Relaxed crystal structures

TbCuSi (P63/mmc), relaxed in PBEsol:
{"group": "P6_3/mmc", "cell": {"a": 4.102, "c": 7.457}, "sites": [["Tb", "2a", 0, 0, 0], ["Cu", "2c", "1/3", "2/3", 0.25], ["Si", "2d", "1/3", "2/3", 0.75]]}

TbCuAl (Imma), relaxed in r2SCAN:
{"group": "Imma", "cell": {"a": 5.429, "b": 5.438, "c": 7.433}, "sites": [["Tb", "4e", 0, 0.25, 0.6221], ["Al", "4a", 0, 0, 0], ["Cu", "4c", 0.25, 0.25, 0.25]]}

TbRh2CuB2 (Cmmm), relaxed in r2SCAN:
{"group": "Cmmm", "cell": {"a": 5.4, "b": 8.798, "c": 3.219}, "sites": [["Tb", "2a", 0, 0, 0], ["Cu", "2c", 0.5, 0, 0.5], ["Rh", "4f", 0.25, 0.25, 0.5], ["B", "4i", 0, 0.332, 0]]}

TbCuBe (Imma), relaxed in r2SCAN:
{"group": "Imma", "cell": {"a": 5.21, "b": 5.081, "c": 7.223}, "sites": [["Tb", "4e", 0, 0.25, 0.6277], ["Be", "4a", 0, 0, 0], ["Cu", "4c", 0.25, 0.25, 0.25]]}

Tb2Rh3Cu (R-3m), relaxed in r2SCAN:
{"group": "R-3m", "cell": {"a": 5.413, "c": 12.192}, "sites": [["Tb", "6c", 0, 0, 0.3717], ["Rh", "9d", 0.5, 0, 0.5], ["Cu", "3a", 0, 0, 0]]}

Tb2Ir3Cu (R-3m), relaxed in r2SCAN:
{"group": "R-3m", "cell": {"a": 5.405, "c": 12.348}, "sites": [["Tb", "6c", 0, 0, 0.3741], ["Ir", "9d", 0.5, 0, 0.5], ["Cu", "3a", 0, 0, 0]]}

Tb2Rh3Si (R-3m), relaxed in r2SCAN:
{"group": "R-3m", "cell": {"a": 5.561, "c": 11.561}, "sites": [["Tb", "6c", 0, 0, 0.3705], ["Rh", "9d", 0.5, 0, 0.5], ["Si", "3a", 0, 0, 0]]}

Tb2Ru2CuSi (C2/m), relaxed in r2SCAN:
{"group": "C2/m", "cell": {"a": 9.23, "b": 5.534, "c": 5.173, "beta": 129.43}, "sites": [["Tb", "4i", 0.3813, 0, 0.1239], ["Ru", "4f", 0.25, 0.25, 0.5], ["Cu", "2c", 0, 0, 0.5], ["Si", "2a", 0, 0, 0]]}

Tb2Ir2CuBe (C2/m), relaxed in r2SCAN:
{"group": "C2/m", "cell": {"a": 9.037, "b": 5.56, "c": 4.98, "beta": 127.75}, "sites": [["Tb", "4i", 0.3762, 0, 0.1212], ["Ir", "4f", 0.25, 0.25, 0.5], ["Cu", "2c", 0, 0, 0.5], ["Be", "2a", 0, 0, 0]]}

Tb2Rh2CuBe (C2/m), relaxed in r2SCAN:
{"group": "C2/m", "cell": {"a": 9.069, "b": 5.569, "c": 4.854, "beta": 126.53}, "sites": [["Tb", "4i", 0.3718, 0, 0.1147], ["Rh", "4f", 0.25, 0.25, 0.5], ["Cu", "2c", 0, 0, 0.5], ["Be", "2a", 0, 0, 0]]}

TbCuZn (Imm2), relaxed in r2SCAN:
{"group": "Imm2", "cell": {"a": 4.368, "b": 6.998, "c": 7.304}, "sites": [["Tb", "2a", 0, 0, 0.54], ["Tb", "2b", 0, 0.5, 0.4553], ["Cu", "4d", 0, 0.1985, 0.1637], ["Zn", "4d", 0, 0.304, 0.8313]]}

Tb2Ir2CuZn (C2/m), relaxed in r2SCAN:
{"group": "C2/m", "cell": {"a": 9.043, "b": 5.602, "c": 5.038, "beta": 125.26}, "sites": [["Tb", "4i", 0.377, 0, 0.1255], ["Ir", "4f", 0.25, 0.25, 0.5], ["Cu", "2c", 0, 0, 0.5], ["Zn", "2a", 0, 0, 0]]}

Tb2Ir2CuAl (C2/m), relaxed in r2SCAN:
{"group": "C2/m", "cell": {"a": 9.175, "b": 5.642, "c": 5.134, "beta": 127.49}, "sites": [["Tb", "4i", 0.3788, 0, 0.126], ["Ir", "4f", 0.25, 0.25, 0.5], ["Cu", "2c", 0, 0, 0.5], ["Al", "2a", 0, 0, 0]]}

Tb2Ir2Zn (Immm), relaxed in r2SCAN:
{"group": "Immm", "cell": {"a": 4.129, "b": 5.831, "c": 8.289}, "sites": [["Tb", "4i", 0, 0, 0.2977], ["Ir", "4g", 0, 0.2681, 0], ["Zn", "2b", 0, 0.5, 0.5]]}

Tb2Ir2Al (Immm), relaxed in r2SCAN:
{"group": "Immm", "cell": {"a": 4.079, "b": 5.82, "c": 8.502}, "sites": [["Tb", "4i", 0, 0, 0.3025], ["Ir", "4g", 0, 0.2573, 0], ["Al", "2b", 0, 0.5, 0.5]]}
